Relaxed surfaces of BiLa9P6S2 (P-3m1)

Miller indices refer to the conventional cell with roughly a = 4.3 Å, c = 31.7 Å. A slab's termination, or an adsorbate's site, needn't be the most stable one. Unless it was free, the lattice is the bulk crystal's, which may come from another functional.

A (01-16) slab (4 Bi, 36 La, 24 P and 8 S atoms), relaxed in r2SCAN with the first 36 atoms held:
72
Lattice="4.2993 0 0 0 38.8664 0 0 0 25.1994" pbc="T T F"
La 0 4.598 10.867
P 2.15 6.71 10.9
La 0 8.842 10.919
P 2.15 11.02 10.906
La 0 13.062 10.988
S 2.15 15.217 10.991
La 0 17.378 10.99
Bi 2.15 2.14 11.076
P 2.15 19.417 11.074
La 0 21.573 11.076
P 2.15 23.73 11.078
La 0 25.769 11.163
S 2.15 27.929 11.162
La 0 30.085 11.164
P 2.15 32.126 11.247
La 0 34.305 11.234
P 2.15 36.437 11.253
La 0 38.549 11.286
La 2.15 6.738 13.914
P 0 8.85 13.947
La 2.15 10.982 13.966
P 0 13.16 13.952
La 2.15 15.202 14.035
S 0 17.357 14.038
La 2.15 19.518 14.037
Bi 0 4.28 14.123
P 0 21.557 14.121
La 2.15 23.713 14.123
P 0 25.87 14.125
La 2.15 27.909 14.21
S 0 30.07 14.208
La 2.15 32.225 14.211
La 2.15 1.823 14.333
P 0 34.266 14.294
La 2.15 36.445 14.281
P 0 38.577 14.3
Bi 0 38.752 7.759
La 2.15 2.407 7.888
P 0 4.54 7.899
P 0 8.887 7.903
La 2.15 6.699 7.962
La 2.15 10.924 8.043
S 0 13.134 7.957
P 0 17.292 8.024
La 2.15 15.285 8.129
P 0 21.618 8.05
S 0 25.839 8.127
La 2.15 19.481 8.156
La 2.15 23.644 8.219
P 0 29.961 8.202
P 0 34.228 8.235
La 2.15 27.97 8.302
La 2.15 32.149 8.317
La 2.15 36.297 8.267
La 0 8.99 16.932
La 0 13.138 16.882
La 0 17.317 16.897
P 2.15 11.058 16.964
P 2.15 15.326 16.998
La 0 21.642 16.981
La 0 25.805 17.044
S 2.15 19.447 17.072
P 2.15 23.668 17.149
La 0 30.001 17.07
P 2.15 27.994 17.175
S 2.15 32.152 17.243
La 0 34.362 17.156
La 0 38.588 17.237
P 2.15 1.88 17.301
La 0 4.014 17.311
P 2.15 36.4 17.296
Bi 2.15 6.535 17.44
